Relaxed structures: Cs2MnF2Cl4

One point defect at a time was put into Cs2MnF2Cl4: F vacancy; Mn vacancy; H interstitial. The perfect cell has 36 atoms. Its lattice was held, and the atoms relaxed.

Cs2MnF2Cl4 (I4/mmm), spin-polarized, relaxed in r2SCAN:
{"group": "I4/mmm", "cell": {"a": 6.941, "c": 10.375}, "sites": [["Cl", "8h", 0.2332, 0.2332, 0], ["Cs", "4d", 0, 0.5, 0.25], ["F", "4e", 0, 0, 0.1738], ["Mn", "2a", 0, 0, 0]]}

A neutral F vacancy in Cs2MnF2Cl4 (I4/mmm), 36-atom cell, spin-polarized, relaxed in r2SCAN:
{"group": "I4mm", "cell": {"a": 9.816, "c": 20.75}, "sites": [["Cl", "8d", 0, 0.2308, 0.5082], ["Cl", "8d", 0, 0.2331, 0.9975], ["Cl", "8d", 0, 0.2667, 0.2504], ["Cl", "8d", 0, 0.2669, 0.7495], ["Cs", "8c", 0.2393, 0.2393, 0.1256], ["Cs", "8c", 0.2429, 0.2429, 0.3761], ["F", "2a", 0, 0, 0.0849], ["F", "2a", 0, 0, 0.3991], ["F", "2a", 0, 0, 0.9108], ["F", "4b", 0, 0.5, 0.1628], ["F", "4b", 0, 0.5, 0.3367], ["Mn", "2a", 0, 0, 0.4919], ["Mn", "2a", 0, 0, 0.9972], ["Mn", "4b", 0, 0.5, 0.2498]]}

A neutral F vacancy in Cs2MnF2Cl4 (I4/mmm), 36-atom cell, spin-polarized, relaxed in PBEsol:
{"group": "I4mm", "cell": {"a": 9.729, "c": 20.371}, "sites": [["Cl", "8d", 0, 0.2302, 0.5081], ["Cl", "8d", 0, 0.2331, 0.9978], ["Cl", "8d", 0, 0.2666, 0.2503], ["Cl", "8d", 0, 0.2669, 0.7495], ["Cs", "8c", 0.24, 0.24, 0.1256], ["Cs", "8c", 0.2432, 0.2432, 0.3762], ["F", "2a", 0, 0, 0.0867], ["F", "2a", 0, 0, 0.3976], ["F", "2a", 0, 0, 0.9096], ["F", "4b", 0, 0.5, 0.1613], ["F", "4b", 0, 0.5, 0.3382], ["Mn", "2a", 0, 0, 0.4917], ["Mn", "2a", 0, 0, 0.9975], ["Mn", "4b", 0, 0.5, 0.2497]]}

A neutral Mn vacancy in Cs2MnF2Cl4 (I4/mmm), 36-atom cell, spin-polarized, relaxed in r2SCAN (doubtful: the cell's symmetry or starting geometry may have kept it from a lower structure):
{"group": "I4/mmm", "cell": {"a": 9.816, "c": 20.75}, "sites": [["Cl", "8i", 0, 0.1973, 0], ["Cl", "8j", 0, 0.2349, 0.5], ["Cl", "16n", 0, 0.2672, 0.2522], ["Cs", "16m", 0.2389, 0.2389, 0.1288], ["F", "4e", 0, 0, 0.1308], ["F", "4e", 0, 0, 0.4136], ["F", "8g", 0, 0.5, 0.1629], ["Mn", "2b", 0, 0, 0.5], ["Mn", "4d", 0, 0.5, 0.25]]}

A neutral Mn vacancy in Cs2MnF2Cl4 (I4/mmm), 36-atom cell, spin-polarized, relaxed in PBEsol (doubtful: the cell's symmetry or starting geometry may have kept it from a lower structure):
{"group": "I4/mmm", "cell": {"a": 9.729, "c": 20.371}, "sites": [["Cl", "8i", 0, 0.1828, 0], ["Cl", "8j", 0, 0.2345, 0.5], ["Cl", "16n", 0, 0.2673, 0.2527], ["Cs", "16m", 0.2364, 0.2364, 0.1299], ["F", "4e", 0, 0, 0.1318], ["F", "4e", 0, 0, 0.4122], ["F", "8g", 0, 0.5, 0.1613], ["Mn", "2b", 0, 0, 0.5], ["Mn", "4d", 0, 0.5, 0.25]]}

A neutral H interstitial in Cs2MnF2Cl4 (I4/mmm), 36-atom cell, spin-polarized, relaxed in r2SCAN:
{"group": "I4/mmm", "cell": {"a": 9.816, "c": 20.75}, "sites": [["Cl", "8i", 0, 0.2642, 0], ["Cl", "8j", 0, 0.2668, 0.5], ["Cl", "16n", 0, 0.2332, 0.2497], ["Cs", "16m", 0.2496, 0.2496, 0.375], ["F", "4e", 0, 0, 0.1627], ["F", "4e", 0, 0, 0.3366], ["F", "8g", 0, 0.5, 0.0869], ["H", "2a", 0, 0, 0], ["Mn", "4c", 0, 0.5, 0], ["Mn", "4e", 0, 0, 0.2497]]}

A neutral H interstitial in Cs2MnF2Cl4 (I4/mmm), 36-atom cell, spin-polarized, relaxed in PBEsol:
{"group": "I4/mmm", "cell": {"a": 9.729, "c": 20.371}, "sites": [["Cl", "8i", 0, 0.2628, 0], ["Cl", "8j", 0, 0.267, 0.5], ["Cl", "16n", 0, 0.2332, 0.2498], ["Cs", "16m", 0.2497, 0.2497, 0.375], ["F", "4e", 0, 0, 0.1613], ["F", "4e", 0, 0, 0.3382], ["F", "8g", 0, 0.5, 0.0884], ["H", "2a", 0, 0, 0], ["Mn", "4c", 0, 0.5, 0], ["Mn", "4e", 0, 0, 0.2497]]}
